Relaxed structures from a DFT study of TiCpCl3 adsorbed on Al-terminated Al3Ti(110)

They can include metastable forms and reference structures, such as a clean host or a free molecule. Learned potentials proposed many of the starting structures, and made any amorphous part.

A slab (Al66C5Cl3H5Ti19, net moment 0.7 μB), relaxed in rev-vdW-DF2 with the first 48 atoms held:
98
Lattice="10.842 0 0 -2.7105 12.9145 0 0 0 27.5" pbc="T T F"
Al 1.355 2.152 6
Al 4.066 2.152 6
Al 6.776 2.152 6
Al 9.487 2.152 6
Al -1.355 6.457 6
Al 1.355 6.457 6
Al 4.066 6.457 6
Al 6.776 6.457 6
Al -1.355 10.762 6
Al 1.355 10.762 6
Al 4.066 10.762 6
Al 6.776 10.762 6
Al 0 0 7.355
Ti 2.711 0 7.355
Al 5.421 0 7.355
Ti 8.132 0 7.355
Ti 0 4.305 7.355
Al 2.71 4.305 7.355
Ti 5.421 4.305 7.355
Al 8.132 4.305 7.355
Al 0 8.61 7.355
Ti 2.711 8.61 7.355
Al 5.421 8.61 7.355
Ti 8.131 8.61 7.355
Al 1.355 2.152 8.71
Al 4.066 2.152 8.71
Al 6.776 2.152 8.71
Al 9.487 2.152 8.71
Al -1.355 6.457 8.71
Al 1.355 6.457 8.71
Al 4.066 6.457 8.71
Al 6.776 6.457 8.71
Al -1.355 10.762 8.71
Al 1.355 10.762 8.71
Al 4.066 10.762 8.71
Al 6.776 10.762 8.71
Ti 0 0 10.066
Al 2.711 0 10.066
Ti 5.421 0 10.066
Al 8.132 0 10.066
Al 0 4.305 10.066
Ti 2.71 4.305 10.066
Al 5.421 4.305 10.066
Ti 8.132 4.305 10.066
Ti 0 8.61 10.066
Al 2.711 8.61 10.066
Ti 5.421 8.61 10.066
Al 8.131 8.61 10.066
Al 1.355 2.152 11.409
Al 4.065 2.153 11.41
Al 6.777 2.152 11.412
Al 9.485 2.151 11.413
Al 1.358 6.454 11.41
Al 4.066 6.46 11.403
Al 6.777 6.46 11.405
Al 9.484 6.454 11.409
Al -1.352 10.762 11.377
Al 1.352 10.762 11.377
Al 4.062 10.766 11.408
Al 6.78 10.767 11.406
Ti 2.71 0 12.769
Ti 0 4.301 12.787
Ti 5.42 4.316 12.789
Ti 2.704 8.614 12.764
Ti 8.137 8.615 12.763
Ti 5.42 12.906 12.775
Al 0 8.584 12.947
Al 2.71 4.308 12.969
Al 8.131 4.303 12.974
Al 5.421 8.649 12.999
Al 2.714 12.902 12.977
Al 8.128 12.902 12.971
Al -1.336 10.748 14.002
Al 1.335 10.749 14.003
Al 6.778 2.145 14.067
Al 9.482 2.14 14.066
Al 1.356 2.151 14.063
Al 4.067 2.157 14.065
Al 1.357 6.463 14.066
Al 4.058 6.475 14.061
Al 6.783 6.478 14.067
Al 9.483 6.463 14.064
Al 4.051 10.768 14.149
Al 6.791 10.773 14.143
Cl 3.721 10.706 16.577
Cl 7.134 10.806 16.57
Cl 5.526 7.534 16.983
Ti 5.464 9.648 17.796
H 6.667 11.934 19.439
H 3.986 11.753 19.467
C 4.681 10.935 19.634
C 6.092 11.03 19.62
H 7.683 9.464 19.823
C 4.329 9.571 19.83
C 6.628 9.725 19.808
H 3.319 9.169 19.861
C 5.535 8.825 19.951
H 5.609 7.75 20.086

A slab (Al66C5Cl3H5Ti19, net moment 0.7 μB), relaxed in rev-vdW-DF2 with the first 48 atoms held:
98
Lattice="10.842 0 0 -2.7105 12.9145 0 0 0 27.5" pbc="T T F"
Al 1.355 2.152 6
Al 4.066 2.152 6
Al 6.776 2.152 6
Al 9.487 2.152 6
Al -1.355 6.457 6
Al 1.355 6.457 6
Al 4.066 6.457 6
Al 6.776 6.457 6
Al -1.355 10.762 6
Al 1.355 10.762 6
Al 4.066 10.762 6
Al 6.776 10.762 6
Al 0 0 7.355
Ti 2.711 0 7.355
Al 5.421 0 7.355
Ti 8.132 0 7.355
Ti 0 4.305 7.355
Al 2.71 4.305 7.355
Ti 5.421 4.305 7.355
Al 8.132 4.305 7.355
Al 0 8.61 7.355
Ti 2.711 8.61 7.355
Al 5.421 8.61 7.355
Ti 8.131 8.61 7.355
Al 1.355 2.152 8.71
Al 4.066 2.152 8.71
Al 6.776 2.152 8.71
Al 9.487 2.152 8.71
Al -1.355 6.457 8.71
Al 1.355 6.457 8.71
Al 4.066 6.457 8.71
Al 6.776 6.457 8.71
Al -1.355 10.762 8.71
Al 1.355 10.762 8.71
Al 4.066 10.762 8.71
Al 6.776 10.762 8.71
Ti 0 0 10.066
Al 2.711 0 10.066
Ti 5.421 0 10.066
Al 8.132 0 10.066
Al 0 4.305 10.066
Ti 2.71 4.305 10.066
Al 5.421 4.305 10.066
Ti 8.132 4.305 10.066
Ti 0 8.61 10.066
Al 2.711 8.61 10.066
Ti 5.421 8.61 10.066
Al 8.131 8.61 10.066
Al 1.356 2.152 11.412
Al 4.064 2.151 11.413
Al 6.777 2.152 11.409
Al 9.486 2.153 11.41
Al -1.355 6.46 11.403
Al 1.356 6.46 11.405
Al 4.063 6.454 11.409
Al 6.779 6.454 11.41
Al -1.359 10.766 11.408
Al 1.359 10.767 11.406
Al 4.069 10.762 11.377
Al 6.773 10.762 11.377
Ti 8.132 -0.001 12.769
Ti 0 4.316 12.789
Ti 5.421 4.301 12.787
Ti 2.717 8.615 12.763
Ti 8.125 8.614 12.763
Ti 0 12.906 12.775
Al 5.421 8.584 12.947
Al 2.71 4.303 12.974
Al 8.131 4.308 12.969
Al 0 8.649 12.998
Al -2.707 12.902 12.977
Al 2.707 12.903 12.97
Al 4.086 10.748 14.002
Al 6.756 10.749 14.003
Al 1.357 2.145 14.067
Al 4.061 2.14 14.066
Al 6.777 2.151 14.063
Al 9.489 2.157 14.065
Al 1.361 6.477 14.067
Al 4.062 6.462 14.064
Al 6.778 6.463 14.066
Al 9.479 6.475 14.061
Al -1.37 10.767 14.148
Al 1.371 10.774 14.142
Cl -1.698 10.691 16.578
Cl 1.711 10.811 16.569
Cl 0.125 7.527 16.987
Ti 0.052 9.642 17.795
H 0.95 12.067 19.401
H -1.677 11.504 19.517
C 0.515 11.091 19.601
C -0.866 10.795 19.662
H 2.32 9.768 19.76
C 1.238 9.876 19.774
C 0.289 8.832 19.95
H 8.889 8.855 19.925
C -1.013 9.398 19.869
H 0.517 7.777 20.078

A slab (Al66C5Cl3H5Ti19, net moment 0.7 μB), relaxed in rev-vdW-DF2 with the first 48 atoms held:
98
Lattice="10.842 0 0 -2.7105 12.9145 0 0 0 27.5" pbc="T T F"
Al 1.355 2.152 6
Al 4.066 2.152 6
Al 6.776 2.152 6
Al 9.487 2.152 6
Al -1.355 6.457 6
Al 1.355 6.457 6
Al 4.066 6.457 6
Al 6.776 6.457 6
Al -1.355 10.762 6
Al 1.355 10.762 6
Al 4.066 10.762 6
Al 6.776 10.762 6
Al 0 0 7.355
Ti 2.711 0 7.355
Al 5.421 0 7.355
Ti 8.132 0 7.355
Ti 0 4.305 7.355
Al 2.71 4.305 7.355
Ti 5.421 4.305 7.355
Al 8.132 4.305 7.355
Al 0 8.61 7.355
Ti 2.711 8.61 7.355
Al 5.421 8.61 7.355
Ti 8.131 8.61 7.355
Al 1.355 2.152 8.71
Al 4.066 2.152 8.71
Al 6.776 2.152 8.71
Al 9.487 2.152 8.71
Al -1.355 6.457 8.71
Al 1.355 6.457 8.71
Al 4.066 6.457 8.71
Al 6.776 6.457 8.71
Al -1.355 10.762 8.71
Al 1.355 10.762 8.71
Al 4.066 10.762 8.71
Al 6.776 10.762 8.71
Ti 0 0 10.066
Al 2.711 0 10.066
Ti 5.421 0 10.066
Al 8.132 0 10.066
Al 0 4.305 10.066
Ti 2.71 4.305 10.066
Al 5.421 4.305 10.066
Ti 8.132 4.305 10.066
Ti 0 8.61 10.066
Al 2.711 8.61 10.066
Ti 5.421 8.61 10.066
Al 8.131 8.61 10.066
Al 6.773 2.149 11.409
Al 9.489 2.15 11.41
Al 1.355 2.155 11.403
Al 4.066 2.155 11.404
Al 1.352 6.462 11.407
Al 4.07 6.461 11.407
Al 6.779 6.457 11.377
Al 9.483 6.457 11.377
Al -1.356 10.763 11.41
Al 1.356 10.762 11.412
Al 4.065 10.76 11.413
Al 6.777 10.762 11.409
Ti 2.71 0.011 12.789
Ti -0.006 4.31 12.764
Ti 5.427 4.31 12.763
Ti 2.71 8.601 12.775
Ti 8.131 8.609 12.769
Ti 5.421 12.911 12.787
Al 8.132 4.28 12.947
Al 0 0.004 12.97
Al 2.71 4.344 12.998
Al 0.003 8.598 12.974
Al 5.417 8.597 12.973
Al 2.71 12.913 12.973
Al 6.796 6.444 14.003
Al 9.467 6.444 14.002
Al 1.348 2.172 14.064
Al 4.073 2.171 14.065
Al 6.774 2.157 14.065
Al 9.489 2.159 14.066
Al 1.34 6.466 14.147
Al 4.081 6.466 14.145
Al 4.061 10.75 14.066
Al -1.353 10.767 14.065
Al 1.357 10.755 14.067
Al 6.777 10.761 14.063
Cl 1.001 6.445 16.573
Cl 4.416 6.457 16.573
Cl 2.71 3.227 16.983
Ti 2.713 5.342 17.795
H 4.028 7.562 19.446
H 1.341 7.523 19.454
C 1.991 6.669 19.627
C 3.404 6.69 19.625
H 0.537 4.977 19.847
H 4.911 5.043 19.836
C 1.567 5.325 19.821
C 3.871 5.36 19.817
C 2.731 4.518 19.952
H 2.747 3.44 20.086

A slab (Al66C5Cl3H5Ti19, net moment 0.7 μB), relaxed in rev-vdW-DF2 with the first 48 atoms held:
98
Lattice="10.842 0 0 -2.7105 12.9145 0 0 0 27.5" pbc="T T F"
Al 1.355 2.152 6
Al 4.066 2.152 6
Al 6.776 2.152 6
Al 9.487 2.152 6
Al -1.355 6.457 6
Al 1.355 6.457 6
Al 4.066 6.457 6
Al 6.776 6.457 6
Al -1.355 10.762 6
Al 1.355 10.762 6
Al 4.066 10.762 6
Al 6.776 10.762 6
Al 0 0 7.355
Ti 2.711 0 7.355
Al 5.421 0 7.355
Ti 8.132 0 7.355
Ti 0 4.305 7.355
Al 2.71 4.305 7.355
Ti 5.421 4.305 7.355
Al 8.132 4.305 7.355
Al 0 8.61 7.355
Ti 2.711 8.61 7.355
Al 5.421 8.61 7.355
Ti 8.131 8.61 7.355
Al 1.355 2.152 8.71
Al 4.066 2.152 8.71
Al 6.776 2.152 8.71
Al 9.487 2.152 8.71
Al -1.355 6.457 8.71
Al 1.355 6.457 8.71
Al 4.066 6.457 8.71
Al 6.776 6.457 8.71
Al -1.355 10.762 8.71
Al 1.355 10.762 8.71
Al 4.066 10.762 8.71
Al 6.776 10.762 8.71
Ti 0 0 10.066
Al 2.711 0 10.066
Ti 5.421 0 10.066
Al 8.132 0 10.066
Al 0 4.305 10.066
Ti 2.71 4.305 10.066
Al 5.421 4.305 10.066
Ti 8.132 4.305 10.066
Ti 0 8.61 10.066
Al 2.711 8.61 10.066
Ti 5.421 8.61 10.066
Al 8.131 8.61 10.066
Al 1.354 2.153 11.412
Al 4.066 2.152 11.41
Al 6.776 2.153 11.409
Al 9.488 2.154 11.413
Al 1.359 6.453 11.407
Al 4.069 6.457 11.377
Al 6.773 6.457 11.377
Al 9.483 6.453 11.407
Al -1.356 10.76 11.405
Al 1.355 10.759 11.404
Al 4.063 10.765 11.41
Al 6.779 10.766 11.409
Ti 8.131 0.004 12.787
Ti 0 4.313 12.774
Ti 5.421 4.305 12.769
Ti 2.716 8.604 12.764
Ti 8.125 8.605 12.763
Ti 0 12.905 12.789
Al 5.421 8.635 12.947
Al 0 0.002 12.973
Al 2.707 4.317 12.973
Al 8.135 4.317 12.972
Al 0 8.57 13
Al 2.711 12.911 12.97
Al 4.086 6.471 14.003
Al 6.756 6.471 14.002
Al 4.064 2.148 14.065
Al 1.353 2.16 14.066
Al 6.775 2.154 14.063
Al 9.491 2.165 14.066
Al 1.37 6.447 14.145
Al 9.472 6.448 14.144
Al -1.362 10.744 14.065
Al 1.361 10.743 14.064
Al 4.063 10.756 14.066
Al 6.779 10.757 14.065
Cl 1.702 6.444 16.573
Cl 9.132 6.455 16.572
Cl -0.001 9.671 17.007
Ti 0.001 7.551 17.801
H 0.915 5.119 19.385
H 9.127 5.666 19.512
C 0.475 6.09 19.595
C -0.909 6.379 19.66
C 1.191 7.309 19.777
H 2.272 7.423 19.763
C -1.063 7.773 19.879
H 8.836 8.31 19.942
C 0.237 8.346 19.963
H 0.459 9.4 20.099

A slab (Al66C5Cl3H5Ti19, net moment 0.7 μB), relaxed in rev-vdW-DF2 with the first 48 atoms held:
98
Lattice="10.842 0 0 -2.7105 12.9145 0 0 0 27.5" pbc="T T F"
Al 1.355 2.152 6
Al 4.066 2.152 6
Al 6.776 2.152 6
Al 9.487 2.152 6
Al -1.355 6.457 6
Al 1.355 6.457 6
Al 4.066 6.457 6
Al 6.776 6.457 6
Al -1.355 10.762 6
Al 1.355 10.762 6
Al 4.066 10.762 6
Al 6.776 10.762 6
Al 0 0 7.355
Ti 2.711 0 7.355
Al 5.421 0 7.355
Ti 8.132 0 7.355
Ti 0 4.305 7.355
Al 2.71 4.305 7.355
Ti 5.421 4.305 7.355
Al 8.132 4.305 7.355
Al 0 8.61 7.355
Ti 2.711 8.61 7.355
Al 5.421 8.61 7.355
Ti 8.131 8.61 7.355
Al 1.355 2.152 8.71
Al 4.066 2.152 8.71
Al 6.776 2.152 8.71
Al 9.487 2.152 8.71
Al -1.355 6.457 8.71
Al 1.355 6.457 8.71
Al 4.066 6.457 8.71
Al 6.776 6.457 8.71
Al -1.355 10.762 8.71
Al 1.355 10.762 8.71
Al 4.066 10.762 8.71
Al 6.776 10.762 8.71
Ti 0 0 10.066
Al 2.711 0 10.066
Ti 5.421 0 10.066
Al 8.132 0 10.066
Al 0 4.305 10.066
Ti 2.71 4.305 10.066
Al 5.421 4.305 10.066
Ti 8.132 4.305 10.066
Ti 0 8.61 10.066
Al 2.711 8.61 10.066
Ti 5.421 8.61 10.066
Al 8.131 8.61 10.066
Al 1.355 2.152 11.409
Al 4.067 2.154 11.412
Al 6.775 2.153 11.412
Al 9.487 2.151 11.41
Al -1.352 6.457 11.377
Al 1.352 6.457 11.377
Al 4.062 6.452 11.406
Al 6.78 6.453 11.407
Al -1.358 10.765 11.41
Al 1.358 10.765 11.409
Al 4.065 10.76 11.405
Al 6.777 10.759 11.404
Ti 2.711 0.004 12.787
Ti 0 4.305 12.769
Ti 5.422 4.312 12.774
Ti 2.705 8.604 12.764
Ti 8.138 8.605 12.764
Ti 5.422 12.904 12.789
Al 0 8.635 12.947
Al 5.422 0.001 12.974
Al 2.714 4.316 12.969
Al 8.128 4.317 12.975
Al 5.421 8.57 13.001
Al -2.71 12.911 12.969
Al -1.335 6.47 14.002
Al 1.336 6.471 14.003
Al 9.485 2.148 14.065
Al 1.355 2.153 14.063
Al 4.071 2.165 14.066
Al 6.775 2.16 14.067
Al 4.051 6.443 14.142
Al 6.791 6.451 14.146
Al 4.06 10.742 14.068
Al 6.783 10.744 14.062
Al -1.357 10.756 14.066
Al 1.359 10.757 14.065
Cl 3.717 6.375 16.57
Cl 7.126 6.507 16.573
Cl 5.29 9.659 17.013
Ti 5.374 7.539 17.802
H 4.662 5.04 19.373
H 7.235 5.809 19.523
C 5.016 6.045 19.588
C 6.37 6.45 19.666
H 3.111 7.22 19.748
C 4.197 7.198 19.769
C 6.403 7.85 19.892
C 5.059 8.311 19.965
H 7.296 8.466 19.96
H 4.749 9.344 20.1
